Relaxed surfaces of CeFe2BeB5 (Imm2)

Miller indices refer to the conventional cell with roughly a = 3.1 Å, b = 8.4 Å, c = 6.5 Å. A slab's termination, or an adsorbate's site, needn't be the most stable one. Unless it was free, the lattice is the bulk crystal's, which may come from another functional.

A (112) slab (100 B, 20 Be, 20 Ce and 40 Fe atoms), relaxed in r2SCAN with the first 68 atoms held:
180
Lattice="8.953 0 0 4.2196 17.5319 0 0 0 25.2111" pbc="T T F"
Fe 2.344 0.728 10.774
B 4.514 1.048 10.792
Fe 7.875 5.134 10.78
B 10.048 5.41 10.788
Fe 4.453 9.494 10.774
B 6.624 9.814 10.792
Fe 9.985 13.9 10.78
B 12.157 14.176 10.788
B 9.12 1.108 10.934
Be 6.137 3.703 10.891
B 5.701 5.5 10.939
Be 2.716 8.077 10.889
B 11.229 9.874 10.934
Be 8.247 12.469 10.891
B 7.811 14.266 10.939
Be 4.825 16.843 10.889
B 7.936 1.67 12.111
B 7.51 3.363 12.142
B 4.516 6.073 12.119
B 4.089 7.756 12.145
B 10.046 10.436 12.111
B 9.62 12.129 12.142
B 6.626 14.839 12.119
B 6.199 16.522 12.145
B 3.588 1.547 12.205
B 9.122 5.92 12.205
Fe 2.344 6.317 12.247
B 5.698 10.313 12.205
B 11.232 14.686 12.205
Fe 4.453 15.083 12.247
Fe 5.765 1.957 12.253
Fe 7.875 10.723 12.253
Ce 1.284 3.219 12.581
Ce 6.815 7.665 12.598
Ce 3.394 11.985 12.581
Ce 8.925 16.431 12.598
Fe 0.234 0.158 12.934
Fe 5.765 4.565 12.941
B 7.938 4.84 12.949
Fe 2.344 8.924 12.934
Fe 7.875 13.331 12.941
B 10.048 13.606 12.949
B 2.405 0.478 12.953
Be 9.559 7.508 13.05
B 4.514 9.244 12.953
Be 11.669 16.274 13.05
B 7.01 0.539 13.094
Be 4.028 3.133 13.052
B 3.591 4.931 13.1
B 9.12 9.305 13.094
Be 6.137 11.899 13.052
B 5.701 13.697 13.1
B 5.826 1.1 14.272
B 5.401 2.793 14.303
B 2.406 5.504 14.279
B 1.979 7.187 14.306
B 7.936 9.866 14.272
B 7.51 11.559 14.303
B 4.516 14.27 14.279
B 4.089 15.953 14.306
B 1.478 0.978 14.366
Fe 3.655 1.388 14.414
B 7.013 5.35 14.366
Fe 9.187 5.747 14.408
B 3.588 9.744 14.366
Fe 5.765 10.154 14.414
B 9.122 14.116 14.366
Fe 11.297 14.513 14.408
B 6.015 0.082 7.906
B 3.095 2.895 7.925
B 2.587 4.473 7.892
B 8.634 7.277 7.932
B 8.125 8.848 7.906
B 5.204 11.661 7.925
B 4.697 13.239 7.892
B 10.743 16.043 7.932
B 7.911 2.554 7.998
B 4.512 6.919 7.988
B 10.021 11.32 7.998
B 6.621 15.685 7.988
Fe 1.019 3.141 8.133
Ce 5.574 4.346 8.091
Ce 2.162 8.761 8.117
Fe 3.129 11.907 8.133
Ce 7.684 13.112 8.091
Ce 4.271 17.527 8.117
Fe 6.563 7.504 8.167
Fe 8.673 16.27 8.167
B 6.598 1.602 8.468
B 3.196 5.972 8.466
B 8.708 10.368 8.468
B 5.306 14.738 8.466
Fe 4.397 1.294 8.642
Be 8.242 4.265 8.629
Be 4.822 8.643 8.627
Fe 6.506 10.06 8.642
Be 10.352 13.031 8.629
Be 6.932 17.409 8.627
Fe 9.925 5.69 8.668
Fe 12.035 14.456 8.668
B 2.297 1.698 8.801
B 7.84 6.086 8.817
B 4.406 10.464 8.801
B 9.95 14.852 8.817
B 5.699 2.126 9.978
B 1.082 2.224 9.979
B 9.578 3.936 10.007
B 2.287 6.503 9.976
B 6.62 6.622 9.997
B 6.155 8.337 10.012
B 7.809 10.892 9.978
B 3.192 10.99 9.979
B 11.687 12.702 10.007
B 4.397 15.269 9.976
B 8.729 15.388 9.997
B 8.265 17.103 10.012
Fe 7.869 2.532 10.124
Fe 4.445 6.889 10.127
Fe 9.979 11.298 10.124
Fe 6.555 15.655 10.127
Ce 3.43 3.814 10.469
Ce 8.956 8.251 10.477
Ce 5.54 12.58 10.469
Ce 11.066 17.017 10.477
Ce 8.106 2.614 14.763
Ce 4.684 7.052 14.766
Ce 10.216 11.38 14.763
Ce 6.794 15.818 14.766
Fe 3.682 4.013 15.053
Fe 9.21 8.364 15.063
Fe 5.792 12.779 15.053
Fe 11.32 17.13 15.063
Be 1.967 2.561 15.195
B 5.83 4.262 15.153
Be 7.48 6.945 15.184
B 2.407 8.668 15.161
Be 4.076 11.327 15.195
B 7.939 13.028 15.153
Be 9.59 15.711 15.184
B 4.517 17.434 15.161
B 4.909 0.004 15.261
B 1.499 4.397 15.26
B 7.018 8.77 15.261
B 3.608 13.163 15.26
B 3.71 0.565 16.496
Fe 1.614 0.769 16.502
B 9.236 4.954 16.487
Fe 7.158 5.141 16.474
B 5.82 9.33 16.496
Fe 3.724 9.535 16.502
B 11.346 13.72 16.487
Fe 9.268 13.907 16.474
B 8.732 6.603 16.648
B 10.842 15.368 16.648
B 8.37 0.36 16.67
B 3.203 2.207 16.691
B 4.951 4.733 16.657
B 10.48 9.126 16.67
B 5.312 10.973 16.691
B 7.061 13.499 16.657
Ce 5.856 2.109 16.971
Ce 2.442 6.514 16.985
Ce 7.966 10.875 16.971
Ce 4.552 15.28 16.985
Fe 1.576 3.461 17.063
Fe 7.131 7.828 17.096
Fe 3.686 12.227 17.063
Fe 9.241 16.594 17.096
B 3.648 3.787 17.169
B 9.195 8.165 17.168
B 5.758 12.553 17.169
B 11.304 16.931 17.168
B 8.441 3.713 17.299
B 5.025 8.086 17.301
B 10.551 12.479 17.299
B 7.134 16.852 17.301
Be 8.969 1.953 17.513
Be 5.554 6.317 17.517
Be 11.078 10.718 17.513
Be 7.664 15.083 17.517

A (011) slab (60 B, 12 Be, 12 Ce and 24 Fe atoms), relaxed in r2SCAN with the first 36 atoms held:
108
Lattice="3.0732 0 0 0 21.3755 0 0 0 29.6108" pbc="T T F"
Be 0 0.009 13.039
Fe 1.537 1.644 12.968
Be 1.537 5.36 13.034
Fe 0 7.007 12.953
Be 0 10.697 13.039
Fe 1.537 12.332 12.968
Be 1.537 16.048 13.034
Fe 0 17.695 12.953
B 1.537 3.605 13.62
B 0 8.943 13.63
B 1.537 14.292 13.62
B 0 19.631 13.63
B 0 2.828 13.994
B 1.537 8.156 14.009
B 0 13.516 13.994
B 1.537 18.844 14.009
B 0 1.167 14.531
B 1.537 6.502 14.538
B 0 11.855 14.531
B 1.537 17.19 14.538
Fe 0 4.869 14.595
Fe 1.537 10.193 14.61
Fe 0 15.556 14.595
Fe 1.537 20.881 14.61
B 0 0.229 15.993
B 1.537 5.554 16.004
B 0 10.917 15.993
B 1.537 16.242 16.004
Ce 1.537 2.589 16.338
Ce 1.537 13.277 16.338
Ce 0 7.881 16.378
Ce 0 18.569 16.378
B 0 4.994 16.658
B 1.537 10.348 16.655
B 0 15.681 16.658
B 1.537 21.036 16.655
Be 1.537 1.392 7.76
Be 0 6.748 7.754
Be 1.537 12.08 7.76
Be 0 17.435 7.754
Fe 0 3.054 8.086
Fe 1.537 8.377 8.097
Fe 0 13.741 8.086
Fe 1.537 19.064 8.097
B 0 4.993 8.63
B 1.537 10.332 8.627
B 0 15.681 8.63
B 1.537 21.019 8.627
B 1.537 4.24 8.762
B 0 9.584 8.761
B 1.537 14.928 8.762
B 0 20.272 8.761
Fe 0 0.897 9.4
B 1.537 2.51 9.369
Fe 1.537 6.231 9.396
B 0 7.864 9.375
Fe 0 11.585 9.4
B 1.537 13.198 9.369
Fe 1.537 16.919 9.396
B 0 18.551 9.375
B 1.537 1.6 10.839
B 0 6.955 10.843
B 1.537 12.287 10.839
B 0 17.642 10.843
Ce 1.537 9.294 11.22
Ce 1.537 19.982 11.22
Ce 0 3.927 11.25
Ce 0 14.615 11.25
B 0 1.021 11.481
B 1.537 6.377 11.484
B 0 11.709 11.481
B 1.537 17.065 11.484
Fe 0 0.266 18.139
Fe 1.537 5.595 18.141
Fe 0 10.953 18.139
Fe 1.537 16.283 18.141
Be 0 3.971 18.182
Be 1.537 9.315 18.181
Be 0 14.659 18.182
Be 1.537 20.003 18.181
B 0 2.214 18.786
B 1.537 7.556 18.791
B 0 12.902 18.786
B 1.537 18.243 18.791
B 1.537 1.426 19.174
B 0 6.784 19.181
B 1.537 12.114 19.174
B 0 17.472 19.181
Fe 1.537 3.488 19.718
B 0 5.084 19.719
Fe 0 8.858 19.721
B 1.537 10.425 19.723
Fe 1.537 14.176 19.718
B 0 15.772 19.719
Fe 0 19.545 19.721
B 1.537 21.113 19.723
B 0 4.158 21.341
B 0 14.846 21.341
Ce 0 1.208 21.379
Ce 1.537 6.557 21.378
B 1.537 9.497 21.358
Ce 0 11.895 21.379
Ce 1.537 17.245 21.378
B 1.537 20.185 21.358
B 1.537 3.683 21.727
B 0 9.02 21.737
B 1.537 14.37 21.727
B 0 19.708 21.737

A (101) slab (80 B, 16 Be, 16 Ce and 32 Fe atoms), relaxed in r2SCAN with the first 44 atoms held:
144
Lattice="7.1988 0 0 0 16.9528 0 0 0 26.6963" pbc="T T F"
Fe 1.603 1.336 11.961
Fe 5.202 2.902 11.961
Fe 5.202 5.599 11.961
Fe 1.603 7.116 11.961
Fe 1.603 9.812 11.961
Fe 5.202 11.378 11.961
Fe 5.202 14.075 11.961
Fe 1.603 15.592 11.961
B 6.75 1.745 12.692
B 3.151 2.493 12.692
B 3.154 5.993 12.694
B 6.754 6.721 12.694
B 6.75 10.221 12.692
B 3.151 10.97 12.692
B 3.154 14.469 12.694
B 6.754 15.198 12.694
Be 3.697 4.243 12.95
Be 0.098 8.472 12.95
Be 3.697 12.719 12.95
Be 0.098 16.948 12.95
Ce 4.54 0.032 13.348
Ce 0.941 4.206 13.348
Ce 4.54 8.509 13.348
Ce 0.941 12.682 13.348
B 1.805 0.006 13.756
B 5.405 4.233 13.756
B 1.805 8.482 13.756
B 5.405 12.709 13.756
B 2.335 1.65 14.006
B 5.934 2.588 14.006
B 5.936 5.867 14.007
B 2.337 6.848 14.007
B 2.335 10.126 14.006
B 5.934 11.064 14.006
B 5.936 14.343 14.007
B 2.337 15.324 14.007
Fe 0.291 1.336 14.74
Fe 3.89 2.902 14.74
Fe 3.89 5.599 14.74
Fe 0.291 7.116 14.74
Fe 0.291 9.812 14.74
Fe 3.89 11.378 14.74
Fe 3.89 14.075 14.74
Fe 0.291 15.592 14.74
Ce 0.049 0.001 7.709
Ce 0.049 8.477 7.709
B 4.395 8.472 8.237
B 4.395 16.949 8.237
B 0.696 4.243 8.298
B 0.696 12.719 8.298
B 1.187 2.669 8.528
B 1.206 5.814 8.519
B 1.187 11.145 8.528
B 1.206 14.291 8.519
B 4.95 1.51 8.574
B 4.968 6.964 8.576
B 4.95 9.986 8.574
B 4.968 15.44 8.576
Fe 2.895 1.268 9.209
Fe 6.457 2.914 9.228
Fe 2.885 7.174 9.216
Fe 2.895 9.744 9.209
Fe 6.457 11.391 9.228
Fe 2.885 15.65 9.216
Fe 6.468 5.595 9.254
Fe 6.468 14.071 9.254
B 0.848 1.728 9.882
B 4.465 2.447 9.903
B 4.498 6.049 9.914
B 0.872 6.728 9.897
B 0.848 10.204 9.882
B 4.465 10.924 9.903
B 4.498 14.525 9.914
B 0.872 15.204 9.897
Be 4.995 4.24 10.144
Be 4.995 12.717 10.144
Be 1.377 8.474 10.184
Be 1.377 16.95 10.184
Ce 2.319 4.213 10.41
Ce 2.319 12.69 10.41
Ce 5.889 0.023 10.645
Ce 5.889 8.499 10.645
B 3.087 0.009 11.011
B 6.704 4.232 10.989
B 3.087 8.485 11.011
B 6.704 12.708 10.989
B 3.631 1.653 11.238
B 0.049 2.584 11.23
B 0.059 5.87 11.243
B 3.637 6.833 11.242
B 3.631 10.13 11.238
B 0.049 11.061 11.23
B 0.059 14.347 11.243
B 3.637 15.31 11.242
B 5.451 1.758 15.456
B 1.858 2.472 15.469
B 1.868 6.024 15.477
B 5.456 6.71 15.456
B 5.451 10.235 15.456
B 1.858 10.949 15.469
B 1.868 14.501 15.477
B 5.456 15.187 15.456
Be 5.986 0.002 15.723
Be 2.381 4.239 15.698
Be 5.986 8.478 15.723
Be 2.381 12.715 15.698
Ce 6.803 4.217 16.116
Ce 6.803 12.693 16.116
Ce 3.156 0.023 16.308
Ce 3.156 8.499 16.308
B 4.072 4.229 16.549
B 4.072 12.705 16.549
B 0.463 0.006 16.612
B 0.463 8.483 16.612
B 1.046 1.627 16.811
B 4.646 2.618 16.765
B 4.631 5.845 16.761
B 1.036 6.861 16.827
B 1.046 10.104 16.811
B 4.646 11.094 16.765
B 4.631 14.321 16.761
B 1.036 15.337 16.827
Fe 6.238 1.408 17.443
Fe 2.634 5.623 17.426
Fe 6.227 7.056 17.413
Fe 6.238 9.884 17.443
Fe 2.634 14.099 17.426
Fe 6.227 15.532 17.413
Fe 2.63 2.869 17.453
Fe 2.63 11.345 17.453
B 4.301 1.722 18.146
B 0.611 2.597 18.125
B 0.58 5.872 18.12
B 4.301 10.199 18.146
B 0.611 11.073 18.125
B 0.58 14.348 18.12
B 4.292 6.734 18.153
B 4.292 15.21 18.153
Be 1.312 4.246 18.636
Be 4.875 8.471 18.622
Be 1.312 12.722 18.636
Be 4.875 16.948 18.622
Ce 5.282 4.245 18.976
Ce 5.282 12.721 18.976

A (010) slab (40 B, 8 Be, 8 Ce and 16 Fe atoms, net moment 4 μB), relaxed in r2SCAN with the first 32 atoms held:
72
Lattice="3.0732 0 0 0 13.0198 0 0 0 32.5696" pbc="T T F"
Fe 1.537 6.478 13.393
Fe 1.537 12.988 13.393
B 0 1.505 13.661
B 0 8.015 13.661
B 0 4.939 13.788
B 0 11.449 13.788
B 1.537 1.684 14.516
B 1.537 8.194 14.516
B 1.537 4.76 14.642
B 1.537 11.27 14.642
Fe 0 3.223 14.91
Fe 0 9.733 14.91
Be 1.537 2.284 16.266
B 1.537 4.172 16.276
Ce 0 6.472 16.303
Be 1.537 8.794 16.266
B 1.537 10.682 16.276
Ce 0 12.982 16.303
Fe 0 3.223 17.607
Fe 0 9.733 17.607
B 1.537 4.758 17.921
B 1.537 11.268 17.921
B 1.537 1.68 18.016
B 1.537 8.19 18.016
B 0 4.935 18.764
B 0 11.445 18.764
B 0 1.503 18.859
B 0 8.013 18.859
Fe 1.537 6.478 19.173
Fe 1.537 12.988 19.173
Ce 1.537 3.217 20.477
Ce 1.537 9.727 20.477
Be 1.537 3.02 7.979
Ce 0 0.073 8.053
B 1.537 9.798 8.37
Fe 0 9.757 9.307
Fe 0 3.244 9.386
B 1.537 1.757 9.529
B 1.537 4.675 9.529
B 1.537 8.379 9.519
B 1.537 11.23 9.481
B 0 5.125 10.065
B 0 8.007 10.291
B 0 11.453 10.311
B 0 1.519 10.414
Fe 1.537 6.557 10.652
Fe 1.537 13.007 10.689
B 0 0.92 12.037
Be 0 5.56 11.992
B 0 7.443 12.006
Be 0 12.06 12.049
Ce 1.537 3.206 12.121
Ce 1.537 9.745 12.102
B 0 0.935 20.538
Be 0 5.544 20.506
B 0 7.433 20.504
Be 0 12.075 20.561
Fe 1.537 0.039 21.912
Fe 1.537 6.5 21.859
B 0 8.015 22.144
B 0 1.496 22.246
B 0 4.939 22.254
B 0 11.63 22.499
B 1.537 1.86 23.038
B 1.537 8.264 23.041
B 1.537 11.192 23.031
B 1.537 4.717 23.079
Fe 0 9.75 23.186
Fe 0 3.238 23.259
B 1.537 3.269 24.191
Ce 0 6.522 24.513
Be 1.537 9.575 24.556
